Relaxed structures: Cr(110) on ZrO2(210) (polar orthorhombic hafnia structure)

The metal film is strained to fit the substrate, and the learned potential PET-MAD placed it. DFT then relaxed the substrate's upper half and the film's two nearest planes, with the rest of the film rigid.

The substrate's slab alone (64 O and 32 Zr atoms), relaxed in r2SCAN+rVV10:
96
Lattice="0 -10.1686 0 11.4129 -5.0843 0 0 0 27.1566" pbc="T T F"
O 10.273 -14.348 5.537
O 10.273 -9.264 5.537
O 4.438 -8.983 5.5
O 4.438 -3.899 5.5
Zr 5.986 -10.02 6.143
Zr 5.986 -4.936 6.143
O 7.579 -8.811 6.307
Zr 0.223 -8.08 6.309
O 7.579 -3.727 6.307
Zr 0.223 -2.996 6.309
O 7.705 -11.305 6.546
O 1.831 -9.231 6.485
O 7.705 -6.221 6.546
O 1.831 -4.147 6.485
O 1.883 -6.706 6.623
O 1.883 -1.622 6.623
O 5.22 -11.755 6.891
Zr 3.53 -7.872 6.917
O 5.22 -6.67 6.891
Zr 3.53 -2.788 6.917
Zr 9.207 -10.059 7.046
Zr 9.207 -4.975 7.046
O 10.495 -11.778 7.254
O 10.495 -6.694 7.254
O 11.137 -14.255 8.043
Zr 7.072 -12.623 7.973
O 5.668 -9.215 7.963
O 11.137 -9.17 8.043
Zr 7.072 -7.538 7.973
O 5.668 -4.131 7.963
Zr 1.585 -10.334 8.22
Zr 1.585 -5.25 8.22
O 3.166 -8.957 8.626
O 3.166 -3.873 8.626
O 8.581 -13.968 8.72
O 8.581 -8.883 8.72
O 3.269 -11.482 8.846
O 3.269 -6.398 8.846
O 8.648 -11.444 9.026
O 8.648 -6.36 9.026
Zr 10.329 -12.704 9.271
Zr 10.329 -7.62 9.271
O 0.803 -6.888 9.332
O 0.803 -1.804 9.332
O 5.906 -12 9.575
Zr 4.773 -10.162 9.559
O 5.906 -6.916 9.575
Zr 4.773 -5.077 9.559
O 1.315 -9.414 10.287
Zr 2.507 -7.689 10.34
O 1.315 -4.33 10.287
Zr 2.507 -2.604 10.34
Zr 8.429 -10.09 10.595
O 6.511 -9.416 10.562
Zr 8.429 -5.006 10.595
O 6.511 -4.331 10.562
O 10.08 -13.939 10.899
O 10.08 -8.855 10.899
O 4.034 -8.963 11.067
O 4.034 -3.879 11.067
O 10.137 -11.38 11.183
O 10.137 -6.295 11.183
O 4.136 -11.521 11.284
O 4.136 -6.437 11.284
Zr 5.737 -7.774 11.679
Zr 5.737 -2.69 11.679
O 7.588 -11.664 11.843
O 7.588 -6.58 11.843
O 1.634 -6.654 11.924
O 1.634 -1.569 11.924
Zr 0.231 -10.062 11.955
Zr 0.231 -4.978 11.955
O 8.211 -9.174 12.627
O 8.211 -4.09 12.627
Zr 9.503 -12.56 12.857
Zr 9.503 -7.475 12.857
Zr 3.785 -10.411 12.971
O 2.081 -9.193 12.969
Zr 3.785 -5.327 12.971
O 2.081 -4.109 12.969
O 5.418 -9.227 13.276
O 5.418 -4.143 13.276
O 11.006 -13.818 13.368
O 5.485 -11.752 13.414
O 11.006 -8.733 13.368
O 5.485 -6.668 13.414
O 11.149 -11.326 13.601
Zr 7.084 -10.582 13.564
O 11.149 -6.241 13.601
Zr 7.084 -5.498 13.564
Zr 1.323 -7.461 13.743
Zr 1.323 -2.377 13.743
O 8.453 -11.751 14.357
O 8.453 -6.667 14.357
O 2.863 -6.419 14.394
O 2.863 -1.335 14.394

The strained film alone (72 Cr atoms), relaxed in r2SCAN+rVV10:
72
Lattice="0 -10.1686 0 11.4129 -5.0843 0 0 0 27.1566" pbc="T T F"
Cr 10.862 -14.397 16.634
Cr 7.057 -12.702 16.634
Cr 9.594 -12.137 16.634
Cr 3.253 -11.007 16.634
Cr 5.789 -10.442 16.634
Cr 8.326 -9.878 16.634
Cr 10.862 -9.313 16.634
Cr 1.985 -8.748 16.634
Cr 4.521 -8.183 16.634
Cr 7.058 -7.618 16.634
Cr 9.594 -7.053 16.634
Cr 0.717 -6.488 16.634
Cr 3.253 -5.923 16.634
Cr 5.789 -5.358 16.634
Cr 8.326 -4.793 16.634
Cr 1.985 -3.663 16.634
Cr 4.521 -3.098 16.634
Cr 0.717 -1.404 16.634
Cr 8.96 -13.55 18.708
Cr 5.155 -11.855 18.708
Cr 7.692 -11.29 18.708
Cr 10.228 -10.725 18.708
Cr 1.351 -10.16 18.708
Cr 3.887 -9.595 18.708
Cr 6.424 -9.03 18.708
Cr 8.96 -8.465 18.708
Cr 0.083 -7.9 18.708
Cr 2.619 -7.335 18.708
Cr 5.155 -6.77 18.708
Cr 7.692 -6.206 18.708
Cr 10.228 -5.641 18.708
Cr 1.351 -5.076 18.708
Cr 3.887 -4.511 18.708
Cr 6.424 -3.946 18.708
Cr 0.083 -2.816 18.708
Cr 2.619 -2.251 18.708
Cr 10.862 -14.397 20.79
Cr 7.058 -12.702 20.79
Cr 9.594 -12.137 20.79
Cr 3.253 -11.007 20.79
Cr 5.789 -10.443 20.79
Cr 8.326 -9.878 20.79
Cr 10.862 -9.313 20.79
Cr 1.985 -8.748 20.79
Cr 4.521 -8.183 20.79
Cr 7.058 -7.618 20.79
Cr 9.594 -7.053 20.79
Cr 0.717 -6.488 20.79
Cr 3.253 -5.923 20.79
Cr 5.789 -5.358 20.79
Cr 8.326 -4.793 20.79
Cr 1.985 -3.663 20.79
Cr 4.521 -3.099 20.79
Cr 0.717 -1.404 20.79
Cr 8.96 -13.55 22.872
Cr 5.155 -11.855 22.872
Cr 7.692 -11.29 22.872
Cr 10.228 -10.725 22.872
Cr 1.351 -10.16 22.872
Cr 3.887 -9.595 22.872
Cr 6.423 -9.03 22.872
Cr 8.96 -8.465 22.872
Cr 0.083 -7.9 22.872
Cr 2.619 -7.335 22.872
Cr 5.155 -6.771 22.872
Cr 7.692 -6.206 22.872
Cr 10.228 -5.641 22.872
Cr 1.351 -5.076 22.872
Cr 3.887 -4.511 22.872
Cr 6.424 -3.946 22.872
Cr 0.083 -2.816 22.872
Cr 2.619 -2.251 22.872
